Relaxed structures: P21/m HfTe3(001) on Pm-3n Mo3Si(110)

3 cells of HfTe3(001) on 2 of Mo3Si(110), with [1-10] along [1-10]; the film is strained by +1.5% and −4.4% in the plane and +0.6% along its normal. The learned potential PET-MAD placed the film on the substrate, for up to three pairs of terminations. DFT then relaxed up to 6 Å on each side of the interface, with the rest of the substrate held and the rest of the film rigid, and the same atoms of each slab alone.

The interface (12 Hf, 48 Mo, 16 Si and 36 Te atoms), relaxed in r2SCAN+rVV10:
112
Lattice="0 6.9077 0 -9.7689 0 0 0 0 44.8" pbc="T T F"
Si -9.762 6.836 6.548
Si -4.877 6.836 6.548
Si -7.322 3.529 6.551
Si -2.437 3.529 6.551
Mo -9.764 4.215 7.128
Mo -4.88 4.215 7.128
Mo -7.321 6.153 7.133
Mo -2.437 6.153 7.133
Mo -8.545 1.73 8.075
Mo -6.103 1.728 8.074
Mo -3.66 1.73 8.075
Mo -1.219 1.728 8.074
Mo -7.325 4.405 8.929
Mo -2.44 4.405 8.929
Mo -9.767 5.958 8.923
Mo -4.883 5.958 8.923
Si -7.324 0.011 9.753
Si -2.439 0.011 9.753
Si -9.767 3.447 9.754
Si -4.882 3.447 9.754
Mo -9.768 0.866 10.614
Mo -4.883 0.866 10.614
Mo -7.325 2.589 10.615
Mo -2.44 2.589 10.615
Mo -8.548 5.181 11.484
Mo -6.106 5.181 11.484
Mo -3.663 5.181 11.484
Mo -1.221 5.181 11.484
Mo -7.327 0.864 12.347
Mo -2.442 0.864 12.347
Mo -4.884 2.59 12.347
Mo 0 2.59 12.347
Si -4.884 0 13.211
Si 0 0 13.211
Si -7.327 3.454 13.211
Si -2.442 3.454 13.211
Mo -4.888 4.32 14.077
Mo -0.001 4.328 14.076
Mo -7.327 6.041 14.079
Mo -2.448 6.037 14.076
Mo -8.554 1.719 14.927
Mo -6.109 1.719 14.927
Mo -3.669 1.711 14.932
Mo -1.222 1.715 14.93
Mo -7.33 4.296 15.79
Mo -2.455 4.269 15.79
Mo -9.764 6.074 15.789
Mo -4.881 6.052 15.808
Si -4.887 3.415 16.628
Si -0.014 3.419 16.631
Si -7.321 0.018 16.652
Si -2.437 0.003 16.662
Mo -7.349 2.541 17.522
Mo -4.879 0.908 17.571
Mo -0.008 0.887 17.622
Mo -2.453 2.544 17.587
Mo -1.207 5.156 18.213
Mo -6.13 5.147 18.263
Mo -3.664 5.141 18.268
Mo -8.547 5.167 18.257
Mo -7.33 0.73 19.202
Mo -0.113 2.694 19.233
Mo -4.999 2.818 19.193
Mo -2.325 0.75 19.283
Te -4.844 0.069 20.241
Te -7.494 3.397 20.391
Te -1.509 5.388 20.842
Te -1.308 1.86 21.635
Te -4.459 3.866 21.745
Te -7.924 6.517 21.726
Hf -6.82 4.396 23.295
Hf -0.378 6.62 23.337
Hf -3.483 2.037 23.528
Te -8.41 2.135 24.347
Te -5.13 6.7 24.346
Te -1.89 4.378 24.443
Te -8.387 5.592 25.427
Te -1.811 0.94 25.527
Te -5.149 3.294 25.477
Hf -6.737 0.987 26.619
Hf -0.224 3.29 26.619
Hf -3.481 5.592 26.619
Te -9.178 1.036 28.317
Te -4.284 0.966 28.257
Te -7.54 3.269 28.257
Te -2.665 3.338 28.317
Te -5.922 5.641 28.317
Te -1.028 5.571 28.257
Te -1.832 0.993 31.667
Te -6.708 1.051 31.732
Te -5.089 3.295 31.667
Te -0.195 3.353 31.732
Te -8.345 5.598 31.667
Te -3.451 5.656 31.732
Hf -4.257 1.035 33.367
Hf -7.513 3.337 33.367
Hf -1 5.64 33.367
Te -9.146 1.036 34.566
Te -2.633 3.338 34.566
Te -5.889 5.641 34.566
Te -5.882 2.192 35.546
Te -9.138 4.495 35.546
Te -2.625 6.798 35.546
Hf -1.003 2.188 36.749
Hf -4.259 4.49 36.749
Hf -7.516 6.793 36.749
Te -8.333 2.189 38.385
Te -3.428 2.207 38.431
Te -6.684 4.509 38.431
Te -1.82 4.491 38.385
Te -5.077 6.794 38.385
Te -0.171 6.812 38.431

The strained slab of P21/m HfTe3(001) alone (12 Hf and 36 Te atoms), relaxed in r2SCAN+rVV10:
48
Lattice="0 6.9077 0 -9.7689 0 0 0 0 30.24" pbc="T T F"
Te -6.029 2.001 6.673
Te -1.183 1.99 6.688
Te -9.286 4.304 6.672
Te -4.439 4.292 6.688
Te -7.696 6.595 6.688
Te -2.773 6.606 6.673
Hf -3.608 1.994 8.375
Hf -6.864 4.296 8.374
Hf -0.352 6.599 8.374
Te -8.493 1.992 9.574
Te -1.98 4.295 9.574
Te -5.237 6.597 9.574
Te -1.979 0.843 10.533
Te -5.236 3.146 10.533
Te -8.491 5.448 10.533
Hf -6.863 0.841 11.738
Hf -0.35 3.144 11.738
Hf -3.606 5.446 11.738
Te -4.41 0.82 13.376
Te -9.304 0.889 13.436
Te -7.666 3.123 13.376
Te -2.791 3.192 13.436
Te -1.153 5.425 13.376
Te -6.047 5.495 13.436
Te -1.958 0.847 16.786
Te -5.214 3.149 16.786
Te -8.471 5.452 16.786
Te -6.833 0.905 16.852
Te -0.321 3.207 16.852
Te -3.577 5.51 16.852
Hf -4.382 0.889 18.486
Hf -7.639 3.191 18.486
Hf -1.126 5.494 18.486
Te -9.271 0.889 19.685
Te -2.759 3.192 19.685
Te -6.015 5.495 19.685
Te -6.007 2.046 20.666
Te -9.264 4.349 20.666
Te -2.751 6.652 20.666
Hf -1.129 2.042 21.869
Hf -4.385 4.344 21.869
Hf -7.641 6.647 21.869
Te -8.459 2.043 23.505
Te -1.946 4.345 23.505
Te -5.202 6.648 23.505
Te -3.553 2.061 23.55
Te -6.81 4.363 23.55
Te -0.297 6.666 23.55
